Relaxed structures: GaSb/In0.625Ga0.375As0.625Sb0.375 on GaAs0.375Sb0.625(001)

Each layer is strained to the substrate's lattice, and an alloy is one quasirandom cell.

Bulk In0.625Ga0.375As0.625Sb0.375, strained in its (001) plane (10 As, 6 Ga, 10 In and 6 Sb atoms), relaxed in r2SCAN+rVV10:
32
Lattice="8.3962 0 0 0 8.3962 0 0 0 12.4934" pbc="T T T"
In 0.047 0.079 0.796
Ga 8.359 4.162 0.906
In 4.118 8.334 0.928
Ga 4.242 4.23 1.005
As 2.071 4.269 2.293
As 6.332 4.174 2.39
As 2.037 8.316 2.475
Sb 6.327 0.024 2.551
Ga 1.989 6.249 3.794
In 2.099 2.139 3.907
Ga 6.301 2.24 3.945
Ga 6.398 6.155 3.855
As -0.001 6.233 5.267
Sb 4.19 6.25 5.275
As 8.285 2.145 5.373
As 4.314 2.16 5.374
In 8.282 8.354 6.833
In 4.342 0.07 6.947
In 8.361 4.223 6.951
In 4.234 4.143 7.062
Sb 2.075 0.053 8.523
As 2.063 4.145 8.479
As 6.334 4.267 8.621
As 6.35 8.318 8.644
Ga 6.311 6.27 10.046
In 2.111 6.171 10.073
In 6.384 2.116 10.159
In 1.99 2.234 10.226
Sb 4.303 6.173 11.732
Sb 8.313 6.197 11.727
Sb 4.194 2.198 11.871
As 8.376 2.248 11.866

A superlattice of the two layers (16 As, 35 Ga, 13 In and 32 Sb atoms), relaxed in r2SCAN:
96
Lattice="8.3962 0 0 0 8.3962 0 0 0 37.521" pbc="T T T"
Ga 8.381 8.387 0.642
Ga 4.218 0.074 0.696
Ga 0.011 4.207 0.715
Ga 4.191 4.13 0.785
Sb 2.089 0.021 2.245
Sb 2.084 4.181 2.324
Sb 6.316 4.203 2.312
Sb 6.312 8.394 2.279
Ga 2.102 6.316 3.842
Ga 2.079 2.083 3.881
Ga 6.32 2.095 3.869
Ga 6.297 6.304 3.873
Sb 4.202 2.094 5.431
Sb 0.009 6.306 5.437
Sb 4.191 6.305 5.438
Sb 8.395 2.093 5.47
Ga 4.197 0.003 7.018
Ga 0.005 4.208 7.025
Ga 4.195 4.198 7.014
Ga 0.002 8.388 7.031
Sb 2.102 -0.001 8.601
Sb 2.102 4.201 8.608
Sb 6.296 4.203 8.602
Sb 6.295 8.393 8.593
Ga 2.099 2.093 10.182
Ga 6.296 2.091 10.173
Ga 2.1 6.304 10.187
Ga 6.296 6.307 10.179
Sb 4.201 2.084 11.756
Sb 8.393 2.083 11.755
Sb 4.202 6.317 11.758
Sb 8.391 6.313 11.764
Ga 4.209 4.201 13.297
Ga 8.38 4.193 13.307
Ga 0.001 0.004 13.374
Ga 4.195 0.002 13.369
Sb 2.102 4.201 14.841
Sb 6.288 4.192 14.886
Sb 6.293 0.008 14.962
Sb 2.102 8.395 14.968
Ga 6.277 2.135 16.521
Ga 2.116 2.163 16.476
Ga 2.096 6.235 16.485
Ga 6.297 6.264 16.492
Sb 0.019 2.214 18.038
Sb 4.174 2.194 18.102
Sb 0 6.197 18.056
Sb 4.194 6.191 18.055
In 0.067 0.018 19.688
In 4.105 8.367 19.741
Ga 4.203 4.218 19.796
Ga 8.388 4.194 19.764
As 6.312 4.18 21.203
As 2.079 4.257 21.165
Sb 6.306 0.019 21.391
As 2.063 8.321 21.352
Ga 6.375 6.149 22.708
Ga 2.006 6.245 22.667
In 2.099 2.138 22.795
Ga 6.298 2.244 22.792
As 8.387 6.228 24.125
As 8.274 2.145 24.247
Sb 4.192 6.245 24.17
As 4.322 2.162 24.255
In 8.283 8.349 25.716
In 4.344 0.072 25.841
In 8.356 4.224 25.838
In 4.233 4.138 25.963
Sb 2.074 0.053 27.428
As 2.058 4.143 27.388
As 6.334 4.264 27.527
As 6.354 8.319 27.543
In 2.109 6.17 28.994
Ga 6.311 6.271 28.956
In 6.381 2.113 29.078
In 1.991 2.234 29.152
Sb 4.31 6.171 30.66
Sb 8.305 6.197 30.657
Sb 4.199 2.192 30.813
As 8.371 2.248 30.796
In 0.04 0.08 32.232
Ga 8.349 4.162 32.344
Ga 4.256 4.232 32.448
In 4.124 8.324 32.373
As 2.069 4.279 33.718
As 6.338 4.173 33.878
As 2.033 8.307 33.91
Sb 6.332 0.026 34.016
Ga 1.982 6.242 35.247
In 2.097 2.146 35.318
Ga 6.419 6.169 35.35
Ga 6.304 2.224 35.449
As 0.025 6.248 36.79
Sb 4.179 6.254 36.752
As 4.265 2.147 36.856
As 8.334 2.142 36.859
